Relaxed point defects in SrSb2O6 (P-31m)

Each is one defect in a periodic cell, named by the atoms that it adds and removes. Nearby atoms may have rearranged, and its site needn't be the most stable one. Unless it was free, the lattice is the bulk crystal's, which may come from another functional.

Sr in place of one O atom (O47Sb16Sr9, charge +4), loosely relaxed in r2SCAN:
72
Lattice="-5.2911 -9.1644 0 -10.5822 0 0 0 0 -10.7934" pbc="T T T"
Sr -13.611 -8.968 -10.599
O -8.848 -6.434 -9.283
O -5.871 -4.585 -9.255
O -3.559 -2.76 -9.271
O -8.908 -2.556 -9.256
O -14.184 -6.625 -9.238
O -11.157 -4.601 -9.247
O -3.058 -0.021 -9.218
O -11.64 -7.506 -9.094
O -6.181 -7.515 -9.135
O -11.493 -1.699 -9.127
O -6.325 -1.665 -9.105
Sb -10.426 -6.104 -8.169
Sb -5.146 -3.079 -8.168
Sb -5.267 -6.112 -8.112
Sb -10.549 -3.071 -8.103
Sb -7.852 -7.663 -8.032
Sb -2.565 -1.536 -8.015
Sb -13.113 -7.362 -7.763
Sb -7.825 -1.799 -7.813
O -9.683 -4.569 -7.155
O -4.407 -4.618 -7.155
O -7.462 -0.005 -7.125
O -9.544 -7.458 -7.021
O -6.887 -6.275 -6.995
O -12.167 -2.912 -6.975
O -4.252 -1.741 -7.005
O -11.991 -6.138 -6.859
O -6.72 -3.025 -6.881
O -9.514 -1.843 -6.86
O -1.962 -0.012 -6.901
O -4.233 -7.325 -6.845
Sr -5.295 -0.013 -5.374
Sr -7.947 -4.608 -5.301
Sr -2.666 -4.544 -5.298
Sr -0.009 -0.005 -5.31
O -8.693 -9.152 -3.868
O -11.585 -7.282 -3.902
O -6.302 -1.869 -3.888
O -8.464 -0.007 -3.912
O -3.754 -6.372 -3.812
O -9 -6.206 -3.795
O -3.706 -2.93 -3.805
O -9.04 -2.796 -3.786
O -6.364 -7.547 -3.725
O -6.016 -4.729 -3.739
O -11.33 -4.422 -3.715
O -1.07 -1.609 -3.722
Sb -13.193 -7.618 -2.828
Sb -8.09 -7.601 -2.752
Sb -7.903 -1.546 -2.787
Sb -2.799 -1.539 -2.758
Sb -10.659 -5.965 -2.689
Sb -5.362 -3.19 -2.697
Sb -5.339 -6.239 -2.617
Sb -10.628 -2.911 -2.604
O -12.391 -9.155 -1.727
O -14.82 -7.62 -1.57
O -9.687 -7.286 -1.603
O -12.32 -6.302 -1.617
O -7.016 -2.883 -1.616
O -4.391 -1.87 -1.608
O -9.526 -1.53 -1.553
O -7.844 -9.153 -1.534
O -6.96 -6.497 -1.49
O -4.698 -4.695 -1.541
O -10.022 -4.463 -1.516
O -1.664 -2.622 -1.474
Sr -7.94 -4.628 -0.069
Sr -2.628 -4.511 -0.079
Sr -0.817 -0.066 -0.13
Sr -4.835 -0.009 -0.094

Sr in place of one O atom (O47Sb16Sr9, charge +3, atomic moments summing to 0.6 μB), loosely relaxed in r2SCAN:
72
Lattice="-5.2911 -9.1644 0 -10.5822 0 0 0 0 -10.7934" pbc="T T T"
Sr -13.316 -7.936 -10.703
O -3.031 -0.068 -9.251
O -8.881 -6.459 -9.246
O -11.186 -4.702 -9.171
O -5.908 -4.597 -9.224
O -8.935 -2.83 -9.241
O -3.663 -2.803 -9.231
O -11.604 -1.914 -9.217
O -6.275 -1.628 -9.205
O -6.115 -7.519 -9.129
O -11.637 -7.539 -8.976
O -14.1 -6.376 -9.015
Sb -7.835 -7.707 -8.073
Sb -10.439 -6.159 -8.057
Sb -10.544 -3.135 -8.085
Sb -5.294 -3.033 -8.131
Sb -7.948 -1.539 -8.066
Sb -5.282 -6.076 -8.046
Sb -2.598 -1.602 -8.033
Sb -13.138 -7.465 -7.599
O -9.509 -7.539 -7
O -6.931 -6.317 -6.992
O -9.761 -4.615 -7.029
O -4.631 -4.538 -7
O -12.187 -2.941 -6.965
O -6.93 -2.831 -7.013
O -9.618 -1.739 -6.999
O -4.274 -1.743 -6.996
O -1.949 -0.069 -6.954
O -4.298 -7.318 -6.768
O -7.377 -0.009 -6.82
O -12.007 -6.205 -6.745
Sr -7.885 -4.56 -5.368
Sr -5.248 -0.092 -5.374
Sr -0.046 -0.05 -5.357
Sr -2.704 -4.495 -5.337
O -8.643 -9.132 -3.851
O -11.573 -7.352 -3.913
O -3.73 -6.368 -3.901
O -8.533 -0.096 -3.938
O -6.364 -7.492 -3.788
O -9 -6.203 -3.783
O -5.949 -4.662 -3.795
O -8.987 -2.888 -3.788
O -3.685 -2.858 -3.821
O -6.291 -1.839 -3.833
O -1.046 -1.69 -3.79
O -11.373 -4.506 -3.714
Sb -13.235 -7.685 -2.954
Sb -2.728 -1.504 -2.763
Sb -8.046 -7.579 -2.738
Sb -5.327 -6.192 -2.697
Sb -10.665 -6.041 -2.69
Sb -5.315 -3.152 -2.69
Sb -10.611 -2.992 -2.665
Sb -7.917 -1.587 -2.739
O -14.883 -7.609 -1.7
O -7.183 -0.003 -1.749
O -7.64 -9.128 -1.553
O -9.688 -7.372 -1.608
O -12.366 -6.388 -1.622
O -6.957 -6.376 -1.567
O -4.606 -4.686 -1.604
O -6.963 -2.909 -1.595
O -4.301 -1.863 -1.587
O -9.559 -1.645 -1.602
O -10.073 -4.536 -1.515
O -1.614 -2.613 -1.507
Sr -0.564 -0.259 -0.108
Sr -7.967 -4.62 -0.021
Sr -2.566 -4.304 -0.04
Sr -4.846 -0.123 -0.041

Sr in place of one O atom (O47Sb16Sr9, charge +1, atomic moments summing to 0.8 μB), loosely relaxed in r2SCAN:
72
Lattice="-5.2911 -9.1644 0 -10.5822 0 0 0 0 -10.7934" pbc="T T T"
Sr -7.96 -4.614 -10.771
Sr -2.598 -4.311 -10.752
Sr -4.856 -0.103 -10.768
Sr -13.342 -7.855 -10.591
O -6.25 -1.613 -9.27
O -2.947 -0.046 -9.27
O -11.446 -7.592 -9.151
O -8.821 -6.433 -9.231
O -11.216 -4.747 -9.168
O -5.945 -4.533 -9.224
O -8.964 -2.988 -9.197
O -3.669 -2.755 -9.229
O -11.594 -1.953 -9.201
O -6.057 -7.49 -9.12
O -3.563 -6.113 -9.111
Sb -8.044 -1.454 -8.161
Sb -7.774 -7.675 -8.071
Sb -10.468 -6.251 -8.1
Sb -5.227 -5.987 -8.068
Sb -10.555 -3.214 -8.057
Sb -5.343 -2.948 -8.15
Sb -2.584 -1.592 -8.026
Sb -13.223 -7.686 -7.651
O -6.988 -2.765 -7.077
O -9.456 -7.579 -7.018
O -6.904 -6.26 -7.012
O -9.85 -4.724 -6.984
O -4.694 -4.418 -6.978
O -12.242 -2.988 -6.972
O -9.667 -1.848 -6.956
O -4.28 -1.655 -7.022
O -1.88 -0.062 -6.966
O -12.029 -6.396 -6.829
O -4.295 -7.134 -6.7
O -7.445 -0.097 -6.592
Sr -7.885 -4.492 -5.453
Sr -2.713 -4.64 -5.426
Sr -10.522 -0.04 -5.41
Sr -5.299 -0.049 -5.416
O -8.65 -9.147 -3.872
O -11.588 -7.368 -3.874
O -3.719 -6.37 -3.85
O -6.342 -7.503 -3.796
O -8.991 -6.214 -3.803
O -5.964 -4.659 -3.795
O -8.967 -2.879 -3.772
O -3.662 -2.903 -3.838
O -6.293 -1.812 -3.81
O -1.019 -1.676 -3.805
O -8.565 -0.085 -3.844
O -11.361 -4.518 -3.739
Sb -13.238 -7.68 -2.872
Sb -8.034 -7.599 -2.763
Sb -2.716 -1.518 -2.793
Sb -5.335 -6.19 -2.689
Sb -10.654 -6.047 -2.695
Sb -5.306 -3.143 -2.704
Sb -10.611 -3.001 -2.679
Sb -7.915 -1.581 -2.69
O -12.5 -9.162 -1.666
O -14.897 -7.583 -1.653
O -7.578 -9.144 -1.592
O -9.67 -7.391 -1.628
O -12.346 -6.364 -1.602
O -6.972 -6.378 -1.58
O -4.621 -4.673 -1.605
O -6.95 -2.917 -1.586
O -4.299 -1.832 -1.62
O -9.575 -1.672 -1.579
O -10.045 -4.543 -1.54
O -1.63 -2.658 -1.54
Sr -0.559 -0.258 -0.044

Sr in place of one Sb atom (O48Sb15Sr9, charge -3), relaxed in r2SCAN:
72
Lattice="-5.2911 -9.1644 0 -10.5822 0 0 0 0 -10.7934" pbc="T T T"
Sr -5.294 -9.099 -10.704
Sr -7.876 -4.613 -10.704
Sr -2.703 -4.623 -10.704
Sr -5.294 -0.002 -10.736
O -6.572 -7.619 -9.394
O -13.933 -6.464 -9.392
O -5.957 -4.255 -9.39
O -11.483 -7.514 -9.172
O -8.977 -6.281 -9.205
O -11.24 -4.573 -9.204
O -8.938 -2.864 -9.204
O -3.595 -2.838 -9.201
O -11.569 -1.725 -9.202
O -6.269 -1.608 -9.17
O -8.592 -0.052 -9.204
O -3.417 -0.049 -9.169
Sb -13.189 -7.663 -8.097
Sb -7.981 -7.661 -8.098
Sb -10.586 -6.123 -8.098
Sr -5.292 -6.114 -8.088
Sb -10.582 -3.055 -8.097
Sb -5.288 -3.012 -8.095
Sb -7.922 -1.524 -8.097
Sb -2.657 -1.52 -8.095
O -9.689 -7.517 -7.027
O -12.195 -6.281 -6.991
O -9.929 -4.576 -6.99
O -12.223 -2.86 -6.987
O -6.982 -2.84 -6.99
O -9.59 -1.732 -6.988
O -4.31 -1.604 -7.023
O -7.164 -0.05 -7.027
O -1.99 -0.047 -6.989
O -14.597 -7.63 -6.799
O -7.245 -6.458 -6.802
O -4.618 -4.251 -6.797
Sr -5.288 -9.109 -5.486
Sr -7.888 -4.617 -5.486
Sr -2.699 -4.608 -5.486
Sr -5.29 -0.002 -5.457
O -11.576 -7.442 -3.8
O -6.282 -7.45 -3.791
O -8.934 -6.307 -3.799
O -3.637 -6.298 -3.791
O -11.243 -4.582 -3.799
O -5.957 -4.584 -3.791
O -8.933 -2.866 -3.8
O -3.64 -2.858 -3.799
O -11.573 -1.723 -3.8
O -6.289 -1.722 -3.799
O -8.593 -0.004 -3.799
O -3.302 -0.005 -3.799
Sb -13.227 -7.639 -2.701
Sb -7.938 -7.641 -2.7
Sb -10.582 -6.106 -2.698
Sb -5.292 -6.111 -2.702
Sb -10.583 -3.057 -2.696
Sb -5.293 -3.055 -2.7
Sb -7.944 -1.532 -2.698
Sb -2.641 -1.533 -2.698
O -9.589 -7.444 -1.599
O -4.301 -7.448 -1.611
O -12.231 -6.308 -1.599
O -6.945 -6.3 -1.611
O -9.921 -4.583 -1.595
O -4.629 -4.585 -1.61
O -12.235 -2.868 -1.595
O -6.944 -2.858 -1.599
O -9.593 -1.721 -1.595
O -4.297 -1.724 -1.599
O -7.281 -0.002 -1.599
O -1.99 -0.005 -1.599

Sr in place of one Sb atom (O48Sb15Sr9, charge -2, atomic moments summing to 0.9 μB), loosely relaxed in r2SCAN:
72
Lattice="-5.2911 -9.1644 0 -10.5822 0 0 0 0 -10.7934" pbc="T T T"
Sr -10.589 -9.159 -10.773
Sr -5.278 -9.13 -10.739
Sr -7.903 -4.606 -10.736
Sr -2.686 -4.606 -10.738
O -6.564 -7.622 -9.366
O -13.934 -6.46 -9.358
O -5.951 -4.272 -9.393
O -11.495 -7.507 -9.168
O -8.976 -6.29 -9.197
O -11.241 -4.572 -9.203
O -8.939 -2.863 -9.207
O -3.598 -2.834 -9.211
O -11.566 -1.725 -9.202
O -6.281 -1.604 -9.188
O -3.407 -0.051 -9.177
O -8.594 -0.041 -9.189
Sb -13.173 -7.681 -8.07
Sb -8.011 -7.675 -8.09
Sb -10.591 -6.109 -8.094
Sr -5.297 -6.114 -8.09
Sb -10.577 -3.054 -8.097
Sb -5.295 -2.987 -8.129
Sb -7.931 -1.53 -8.097
Sb -2.644 -1.532 -8.099
O -9.692 -7.508 -7.013
O -12.197 -6.285 -6.984
O -9.929 -4.575 -6.988
O -12.221 -2.862 -6.988
O -6.971 -2.849 -7.007
O -9.588 -1.736 -6.985
O -4.309 -1.62 -7.026
O -7.171 -0.061 -7.008
O -2 -0.044 -6.991
O -14.612 -7.615 -6.802
O -7.241 -6.451 -6.82
O -4.61 -4.253 -6.835
Sr -5.294 -9.134 -5.455
Sr -7.908 -4.589 -5.453
Sr -2.671 -4.604 -5.45
Sr -5.29 -0.008 -5.419
O -11.576 -7.44 -3.8
O -6.28 -7.447 -3.796
O -8.933 -6.307 -3.801
O -3.636 -6.299 -3.794
O -11.239 -4.582 -3.803
O -5.952 -4.584 -3.799
O -8.936 -2.862 -3.802
O -3.642 -2.854 -3.803
O -11.576 -1.727 -3.802
O -6.292 -1.727 -3.802
O -8.591 -0.004 -3.8
O -3.297 -0.003 -3.8
Sb -13.228 -7.638 -2.701
Sb -7.933 -7.637 -2.7
Sb -10.58 -6.105 -2.699
Sb -5.29 -6.11 -2.703
Sb -10.585 -3.058 -2.695
Sb -5.293 -3.056 -2.701
Sb -7.944 -1.532 -2.698
Sb -2.64 -1.532 -2.697
O -9.584 -7.439 -1.598
O -4.299 -7.444 -1.605
O -12.228 -6.311 -1.596
O -6.941 -6.301 -1.606
O -9.925 -4.582 -1.592
O -4.628 -4.584 -1.61
O -12.234 -2.865 -1.591
O -6.944 -2.858 -1.599
O -9.591 -1.725 -1.593
O -4.296 -1.725 -1.599
O -7.286 -0.002 -1.597
O -1.99 -0.003 -1.597

Sb in place of one O atom (O47Sb17Sr8, charge +1), loosely relaxed in r2SCAN:
72
Lattice="-5.2911 -9.1644 0 -10.5822 0 0 0 0 -10.7934" pbc="T T T"
Sr -10.232 -9.161 -10.766
Sr -7.896 -4.698 -10.771
Sr -2.592 -4.465 -10.769
Sb -13.927 -9.152 -10.314
O -11.366 -7.455 -9.21
O -11.151 -4.646 -9.151
O -5.871 -4.524 -9.155
O -6.079 -1.708 -9.216
O -3.001 -0.006 -9.188
O -6.159 -7.39 -9.138
O -8.778 -6.362 -9.141
O -3.502 -6.014 -9.081
O -8.797 -3.141 -9.086
O -3.493 -2.809 -9.14
O -11.46 -1.794 -9.137
Sb -13.112 -7.544 -8.167
Sb -7.827 -1.612 -8.173
Sb -10.437 -6.158 -8.059
Sb -5.189 -6.026 -8.051
Sb -5.156 -3.01 -8.065
Sb -7.78 -7.63 -7.978
Sb -10.477 -3.143 -8.046
Sb -2.494 -1.545 -7.974
O -12.638 -9.162 -7.062
O -14.777 -7.397 -7.017
O -12.082 -6.392 -6.953
O -6.799 -2.768 -6.958
O -9.491 -1.762 -7.018
O -9.462 -7.508 -6.944
O -6.825 -6.27 -6.915
O -9.874 -4.655 -6.899
O -4.597 -4.511 -6.901
O -12.116 -2.904 -6.911
O -4.175 -1.666 -6.943
O -1.816 -0.005 -6.918
Sr -5.456 -0.002 -5.455
Sr -15.696 -9.161 -5.411
Sr -13.204 -4.677 -5.426
Sr -7.9 -4.486 -5.426
O -8.733 -9.159 -3.989
O -6.371 -7.478 -3.861
O -9.057 -6.212 -3.87
O -3.764 -2.943 -3.868
O -1.08 -1.678 -3.861
O -3.735 -6.35 -3.792
O -6.065 -4.63 -3.762
O -11.366 -4.53 -3.76
O -9.026 -2.817 -3.791
O -11.659 -7.424 -3.727
O -6.369 -1.74 -3.728
O -8.513 0 -3.668
Sb -8.093 -7.614 -2.882
Sb -2.803 -1.538 -2.882
Sb -5.396 -6.171 -2.694
Sb -10.67 -6.034 -2.677
Sb -5.376 -3.126 -2.676
Sb -10.69 -2.99 -2.696
Sb -13.296 -7.579 -2.626
Sb -8.005 -1.587 -2.626
O -7.701 -9.158 -1.727
O -9.667 -7.377 -1.657
O -4.378 -1.777 -1.658
O -4.401 -7.502 -1.585
O -7.041 -6.445 -1.62
O -4.73 -4.648 -1.572
O -10.032 -4.511 -1.57
O -1.749 -2.703 -1.616
O -9.692 -1.661 -1.587
O -12.317 -6.266 -1.537
O -7.025 -2.899 -1.537
O -12.689 -9.162 -1.265
Sr -0.934 -0.023 -0.032

Sb in place of one O atom (O47Sb17Sr8, charge +3), loosely relaxed in r2SCAN:
72
Lattice="-5.2911 -9.1644 0 -10.5822 0 0 0 0 -10.7934" pbc="T T T"
Sr -10.287 -9.123 -10.751
Sr -7.935 -4.65 -10.738
Sr -13.191 -4.549 -10.729
Sr -1.189 -0.077 -10.621
O -8.916 -2.779 -9.274
O -11.541 -7.498 -9.177
O -14.2 -6.488 -9.246
O -8.874 -6.423 -9.174
O -11.15 -4.604 -9.195
O -5.868 -4.619 -9.23
O -6.171 -1.692 -9.247
O -6.267 -7.469 -9.084
O -3.55 -2.852 -9.142
O -11.567 -1.798 -9.083
O -3.147 -0.047 -9.098
Sb -10.516 -6.131 -8.097
Sb -5.249 -6.12 -8.071
Sb -10.493 -3.088 -8.058
Sb -5.245 -3.065 -8.132
Sb -7.858 -1.475 -8.124
Sb -13.145 -7.639 -7.977
Sb -7.895 -7.651 -7.923
Sb -2.591 -1.599 -7.908
O -6.9 -2.834 -7.057
O -12.169 -6.278 -6.982
O -9.814 -4.622 -7.008
O -4.588 -4.589 -7.014
O -9.506 -1.745 -6.985
O -9.58 -7.457 -6.927
O -14.825 -7.42 -6.936
O -6.88 -6.291 -6.912
O -12.117 -2.907 -6.87
O -4.274 -1.787 -6.918
O -12.574 -9.157 -6.847
O -1.965 -0.031 -6.844
Sr -13.237 -4.606 -5.414
Sr -7.884 -4.488 -5.435
Sr -10.487 -0.033 -5.391
Sr -5.292 -0.037 -5.42
O -8.649 -9.137 -3.928
O -13.69 -9.155 -3.772
O -6.296 -7.532 -3.757
O -11.511 -7.339 -3.842
O -3.728 -6.357 -3.809
O -8.935 -6.155 -3.822
O -5.99 -4.665 -3.752
O -3.658 -2.938 -3.8
O -9.048 -2.764 -3.776
O -6.248 -1.815 -3.82
O -11.318 -4.452 -3.738
O -1.024 -1.594 -3.729
Sb -8.044 -7.591 -2.811
Sb -13.141 -7.538 -2.809
Sb -7.867 -1.596 -2.774
Sb -2.772 -1.506 -2.788
Sb -5.346 -6.188 -2.659
Sb -10.577 -5.956 -2.697
Sb -5.293 -3.171 -2.665
Sb -10.665 -2.938 -2.632
O -7.752 -9.126 -1.626
O -14.743 -7.577 -1.564
O -9.634 -7.3 -1.632
O -12.254 -6.249 -1.624
O -4.64 -4.696 -1.555
O -6.981 -2.904 -1.607
O -4.37 -1.793 -1.62
O -6.943 -6.459 -1.535
O -9.965 -4.433 -1.547
O -1.668 -2.633 -1.491
O -9.465 -1.521 -1.52
O -12.568 -9.142 -1.414
Sb -14.133 -9.119 -0.177

Sb in place of one O atom (O47Sb17Sr8, charge +5), loosely relaxed in r2SCAN:
72
Lattice="-5.2911 -9.1644 0 -10.5822 0 0 0 0 -10.7934" pbc="T T T"
Sr -10.21 -9.149 -10.755
Sr -7.933 -4.651 -10.779
Sr -2.625 -4.512 -10.78
Sr -1.017 -0.058 -10.673
O -14.234 -6.435 -9.257
O -11.624 -7.468 -9.17
O -8.879 -6.427 -9.216
O -11.194 -4.611 -9.188
O -5.907 -4.567 -9.205
O -3.568 -2.778 -9.193
O -8.943 -2.748 -9.237
O -6.315 -1.712 -9.16
O -6.256 -7.444 -9.1
O -11.538 -1.759 -9.062
O -3.081 -0.025 -9.145
Sb -10.481 -6.125 -8.122
Sb -5.295 -6.084 -8.073
Sb -5.185 -3.067 -8.121
Sb -7.885 -7.645 -7.957
Sb -10.57 -3.109 -8.038
Sb -13.168 -7.41 -7.946
Sb -7.866 -1.77 -7.942
Sb -2.588 -1.552 -7.931
O -7.473 -0.006 -7.224
O -4.506 -4.595 -7.053
O -9.581 -7.469 -6.971
O -9.786 -4.613 -7.041
O -14.832 -7.38 -6.935
O -6.898 -6.282 -6.914
O -12.089 -6.243 -6.895
O -12.172 -2.9 -6.876
O -6.786 -2.94 -6.892
O -9.515 -1.823 -6.9
O -4.281 -1.738 -6.949
O -1.976 -0.008 -6.847
Sr -7.938 -4.585 -5.363
Sr -2.668 -4.579 -5.36
Sr -10.542 -0.001 -5.369
Sr -5.319 -0.007 -5.445
O -13.646 -9.158 -3.857
O -8.709 -9.149 -3.862
O -11.503 -7.287 -3.901
O -6.219 -1.851 -3.879
O -3.787 -6.41 -3.792
O -8.933 -6.176 -3.774
O -6.002 -4.694 -3.756
O -11.307 -4.443 -3.752
O -3.641 -2.957 -3.771
O -9.078 -2.734 -3.766
O -6.334 -7.577 -3.704
O -1.044 -1.56 -3.694
Sb -13.112 -7.544 -2.875
Sb -7.826 -1.598 -2.843
Sb -8.084 -7.617 -2.744
Sb -5.39 -6.205 -2.654
Sb -10.587 -5.945 -2.686
Sb -5.294 -3.197 -2.678
Sb -2.798 -1.514 -2.743
Sb -10.69 -2.937 -2.65
O -12.287 -6.244 -1.661
O -12.4 -9.141 -1.561
O -9.671 -7.276 -1.584
O -4.666 -4.742 -1.551
O -6.993 -2.908 -1.647
O -4.381 -1.86 -1.58
O -7.824 -9.146 -1.53
O -14.664 -7.717 -1.506
O -6.933 -6.511 -1.479
O -9.978 -4.403 -1.543
O -1.638 -2.605 -1.458
O -9.365 -1.394 -1.476
Sb -13.888 -9.115 -0.289

Sb in place of one O atom (O47Sb17Sr8, charge +7), loosely relaxed in r2SCAN:
72
Lattice="-5.2911 -9.1644 0 -10.5822 0 0 0 0 -10.7934" pbc="T T T"
Sr -6.096 -9.139 -10.774
O -12.618 -7.85 -9.887
O -7.281 -1.314 -9.885
O -8.33 -9.153 -9.197
O -8.96 -6.424 -9.162
O -3.681 -2.717 -9.164
O -11.579 -1.834 -9.162
O -6.283 -7.308 -9.144
O -9.001 -3.121 -9.063
O -3.709 -6.019 -9.037
O -11.271 -4.751 -9.026
O -5.983 -4.399 -9.01
Sb -13.36 -7.445 -8.1
Sb -8.06 -1.712 -8.108
Sb -7.863 -7.655 -7.978
Sb -5.389 -6.01 -7.981
Sb -10.681 -3.133 -8.006
Sb -2.569 -1.493 -7.985
Sb -10.356 -6.037 -7.87
Sb -5.062 -3.115 -7.858
O -12.777 -9.16 -7.405
O -12.067 -6.531 -7.053
O -4.365 -7.444 -7.004
O -6.775 -2.618 -7.046
O -9.657 -1.701 -7.026
O -7.177 -9.158 -6.911
O -9.551 -7.537 -6.934
O -7.005 -6.247 -6.89
O -1.711 -2.908 -6.904
O -4.251 -1.614 -6.929
O -9.939 -4.531 -6.759
O -4.651 -4.613 -6.736
Sr -10.703 -9.162 -5.399
Sr -13.126 -4.7 -5.303
Sr -7.849 -4.466 -5.298
Sr -10.496 -0.003 -5.317
O -11.474 -7.221 -3.937
O -6.179 -1.952 -3.946
O -3.386 -0.007 -3.881
O -8.848 -6.164 -3.788
O -5.934 -4.731 -3.769
O -11.225 -4.443 -3.758
O -3.55 -3.01 -3.796
O -8.255 -0.006 -3.826
O -6.273 -7.596 -3.709
O -3.743 -6.481 -3.726
O -9.031 -2.699 -3.723
O -0.97 -1.574 -3.701
Sb -13.02 -7.56 -2.822
Sb -8.025 -7.643 -2.779
Sb -7.722 -1.616 -2.827
Sb -2.728 -1.535 -2.781
Sb -5.359 -6.214 -2.653
Sb -10.503 -5.942 -2.697
Sb -5.207 -3.236 -2.71
Sb -10.645 -2.961 -2.643
O -12.186 -6.231 -1.656
O -6.888 -2.948 -1.666
O -6.822 -0.006 -1.667
O -9.587 -7.277 -1.605
O -4.295 -1.903 -1.613
O -6.861 -6.575 -1.46
O -4.616 -4.774 -1.544
O -9.907 -4.405 -1.535
O -1.573 -2.608 -1.462
O -2.451 -0.007 -1.547
O -14.449 -7.824 -1.316
O -9.146 -1.368 -1.31
Sb -8.13 -0.011 -0.264
Sr -4.72 -0.016 -0.12
Sr -7.87 -4.668 -0.01
Sr -13.174 -4.496 -0.008

Sb in place of one O atom (O47Sb17Sr8, charge -1), loosely relaxed in r2SCAN:
72
Lattice="-5.2911 -9.1644 0 -10.5822 0 0 0 0 -10.7934" pbc="T T T"
Sr -10.469 -9.163 -10.78
Sr -7.883 -4.619 -10.758
Sr -13.159 -4.54 -10.758
Sr -0.777 -0.016 -10.782
Sb -13.773 -9.151 -10.175
O -11.362 -7.408 -9.159
O -6.09 -1.758 -9.173
O -3.063 -0.001 -9.216
O -6.197 -7.374 -9.127
O -8.796 -6.294 -9.115
O -11.193 -4.619 -9.112
O -5.913 -4.553 -9.118
O -3.517 -2.868 -9.122
O -11.501 -1.806 -9.128
O -3.531 -5.993 -9.025
O -8.834 -3.157 -9.028
Sb -13.162 -7.59 -8.107
Sb -7.883 -1.565 -8.11
Sb -7.828 -7.622 -8.008
Sb -10.475 -6.137 -8.024
Sb -5.212 -6.04 -8.01
Sb -10.509 -3.127 -8.003
Sb -5.2 -3.026 -8.035
Sb -2.546 -1.549 -8.008
O -12.627 -9.162 -6.929
O -9.478 -7.496 -6.929
O -14.804 -7.332 -6.904
O -12.124 -6.383 -6.927
O -6.863 -6.296 -6.896
O -4.65 -4.507 -6.851
O -12.166 -2.882 -6.897
O -6.846 -2.777 -6.934
O -9.528 -1.818 -6.908
O -4.199 -1.669 -6.937
O -1.878 -0.006 -6.949
O -9.927 -4.652 -6.845
Sr -15.773 -9.154 -5.452
Sr -13.188 -4.691 -5.429
Sr -7.878 -4.479 -5.429
Sr -5.421 -0.001 -5.442
O -8.707 -9.16 -3.938
O -11.625 -7.285 -3.912
O -6.335 -1.885 -3.915
O -8.565 -0.003 -3.903
O -6.354 -7.495 -3.836
O -3.713 -6.336 -3.841
O -8.986 -6.198 -3.847
O -6.015 -4.681 -3.776
O -11.318 -4.484 -3.776
O -3.692 -2.958 -3.848
O -9.005 -2.838 -3.844
O -1.061 -1.662 -3.839
Sb -13.23 -7.638 -2.784
Sb -8.058 -7.615 -2.831
Sb -7.94 -1.535 -2.787
Sb -2.766 -1.539 -2.834
Sb -5.336 -6.199 -2.691
Sb -10.645 -6.02 -2.722
Sb -5.349 -3.144 -2.72
Sb -10.631 -2.964 -2.698
O -7.055 -0.005 -1.884
O -7.611 -9.16 -1.694
O -14.896 -7.547 -1.656
O -9.665 -7.379 -1.671
O -4.374 -1.778 -1.673
O -9.604 -1.623 -1.66
O -6.988 -6.433 -1.593
O -12.299 -6.29 -1.635
O -4.694 -4.651 -1.58
O -9.999 -4.511 -1.58
O -7.006 -2.881 -1.638
O -1.696 -2.719 -1.594

Sb in place of one O atom (O47Sb17Sr8, charge +2, atomic moments summing to 0.7 μB), loosely relaxed in r2SCAN:
72
Lattice="-5.2911 -9.1644 0 -10.5822 0 0 0 0 -10.7934" pbc="T T T"
Sr -10.235 -9.143 -10.78
Sr -7.934 -4.673 -10.783
Sr -2.589 -4.485 -10.778
Sb -13.929 -9.025 -10.457
O -11.427 -7.472 -9.168
O -8.797 -6.394 -9.168
O -14.103 -6.234 -9.169
O -11.133 -4.641 -9.161
O -5.873 -4.581 -9.2
O -8.85 -2.957 -9.181
O -3.532 -2.839 -9.154
O -6.143 -1.708 -9.221
O -3.042 -0.045 -9.181
O -6.17 -7.472 -9.146
O -11.519 -1.829 -9.128
Sb -10.428 -6.142 -8.065
Sb -5.211 -6.091 -8.09
Sb -5.195 -3.055 -8.1
Sb -7.832 -1.58 -8.123
Sb -7.807 -7.669 -7.992
Sb -13.079 -7.552 -8.031
Sb -10.49 -3.119 -8.049
Sb -2.543 -1.582 -7.96
O -9.482 -7.5 -6.951
O -14.78 -7.432 -7.003
O -9.804 -4.624 -6.956
O -4.573 -4.574 -6.981
O -6.837 -2.829 -6.989
O -9.505 -1.729 -7.018
O -7.305 -0.006 -6.989
O -12.07 -6.324 -6.919
O -6.831 -6.31 -6.944
O -12.121 -2.915 -6.9
O -4.227 -1.728 -6.946
O -1.873 -0.038 -6.906
Sr -13.237 -4.619 -5.39
Sr -7.883 -4.524 -5.401
Sr -10.468 0.001 -5.375
Sr -5.379 -0.017 -5.411
O -8.691 -9.135 -3.964
O -9.036 -6.195 -3.857
O -6.354 -7.469 -3.826
O -11.626 -7.4 -3.76
O -3.738 -6.34 -3.812
O -6.032 -4.621 -3.756
O -3.745 -2.91 -3.846
O -9.029 -2.808 -3.788
O -1.071 -1.655 -3.822
O -13.784 -9.16 -3.691
O -11.363 -4.5 -3.75
O -6.345 -1.738 -3.735
Sb -8.077 -7.586 -2.849
Sb -2.793 -1.513 -2.846
Sb -13.266 -7.558 -2.688
Sb -5.376 -6.158 -2.674
Sb -10.655 -6.008 -2.685
Sb -5.359 -3.118 -2.664
Sb -10.681 -2.97 -2.675
Sb -7.984 -1.585 -2.653
O -7.725 -9.128 -1.685
O -4.336 -7.493 -1.581
O -9.664 -7.343 -1.647
O -7.02 -6.41 -1.601
O -12.307 -6.26 -1.564
O -4.695 -4.638 -1.567
O -10.028 -4.491 -1.558
O -1.722 -2.659 -1.566
O -4.373 -1.767 -1.637
O -9.65 -1.635 -1.569
O -7.016 -2.889 -1.543
O -12.653 -9.144 -1.29
Sr -0.968 -0.153 -0.018
